Relaxed surfaces of Ca3SiO (Pnma)

Miller indices refer to the conventional cell with roughly a = 6.7 Å, b = 9.4 Å, c = 6.7 Å. A slab's termination, or an adsorbate's site, needn't be the most stable one. Unless it was free, the lattice is the bulk crystal's, which may come from another functional.

A (212) slab (60 Ca, 20 O and 20 Si atoms), relaxed in r2SCAN+rVV10 with the first 38 atoms held:
100
Lattice="9.3712 0 0 4.6718 19.3035 0 0 0 26.3777" pbc="T T F"
Ca 4.833 3.371 11.08
Ca 2.329 5.504 11.546
O 4.672 5.679 11.501
O 9.357 5.679 11.501
Ca 7.014 5.854 11.455
Ca 4.578 15.177 11.462
Ca 9.437 15.484 11.539
Ca 4.51 7.986 11.922
Si 11.707 17.606 12.05
Si 7.027 17.605 12.055
Ca 9.51 7.911 12.225
Ca 7.014 10.088 12.514
Ca 4.766 0.415 12.599
O 4.672 10.22 12.637
O 9.357 10.22 12.637
Ca 9.277 0.722 12.675
Ca 11.7 10.353 12.76
Ca 9.205 12.53 13.049
Si 2.316 2.836 13.218
Si 7.008 2.835 13.224
Ca 4.833 12.454 13.352
Ca 9.277 4.957 13.735
Ca 7.014 14.937 13.727
Ca 4.766 5.264 13.812
Ca 11.7 14.587 13.819
O 4.672 14.762 13.773
O 9.357 14.762 13.773
Ca 4.51 17.07 14.194
Si 2.356 7.384 14.328
Si 7.035 7.386 14.322
Ca 9.51 16.994 14.498
Ca 7.014 19.171 14.787
O 0 0 14.91
O 4.686 0 14.91
Ca 4.766 9.498 14.871
Ca 9.277 9.805 14.948
Ca 7.029 0.133 15.032
Ca 4.533 2.31 15.322
Si 11.745 18.966 7.864
Ca 9.107 2.039 7.998
Ca 4.966 2.089 8.019
Ca 4.708 9.009 7.973
Ca 11.545 11.132 8.072
O 4.662 11.235 8.158
Ca 7.157 11.201 8.244
O 9.365 11.501 8.281
Ca 4.605 13.566 8.603
Si 2.342 3.792 8.938
Ca 11.715 16.112 8.865
Si 7.038 4.002 9.029
Ca 9.44 13.59 8.966
Ca 4.606 5.842 9.113
Ca 9.387 6.274 9.068
O 4.68 15.787 9.274
O 9.337 15.877 9.31
Ca 7.003 15.853 9.393
Ca 9.481 18.203 9.632
Si 2.398 8.494 9.799
Ca 4.551 18.16 9.838
Si 6.937 8.559 9.857
Ca 9.436 10.439 10.264
O 4.686 1.124 10.36
O 9.385 1.143 10.38
Ca 7.04 1.154 10.41
Ca 4.592 10.931 10.447
Ca 2.349 1.267 10.507
Ca 9.302 3.447 10.895
Si 6.975 13.075 10.89
Si 11.702 13.013 10.96
Ca 9.427 2.234 15.51
Si 7.031 11.917 15.506
Si 11.671 11.927 15.551
Ca 2.316 4.555 15.911
Ca 7.004 4.388 16.005
O 9.326 4.537 16.032
Ca 9.286 14.044 15.961
O 4.682 4.558 16.051
Ca 4.744 14.539 16.147
Si 7.132 16.446 16.537
Ca 9.468 6.824 16.557
Si 11.674 16.462 16.572
Ca 4.551 6.778 16.778
O 4.717 9.104 17.093
O 9.329 9.197 17.127
Ca 7.03 9.079 17.2
Si 2.307 1.694 17.342
Ca 2.317 8.91 17.331
Ca 4.777 18.695 17.331
Ca 9.292 19.141 17.293
Si 6.997 1.869 17.518
Ca 4.655 11.391 17.455
Ca 9.384 11.416 17.806
O 4.687 13.484 18.137
Ca 11.859 13.849 18.193
Ca 6.88 13.782 18.304
O 9.365 13.754 18.254
Ca 4.353 3.608 18.38
Ca 9.642 3.665 18.395
Ca 9.382 15.98 18.421
Si 2.276 6.048 18.495
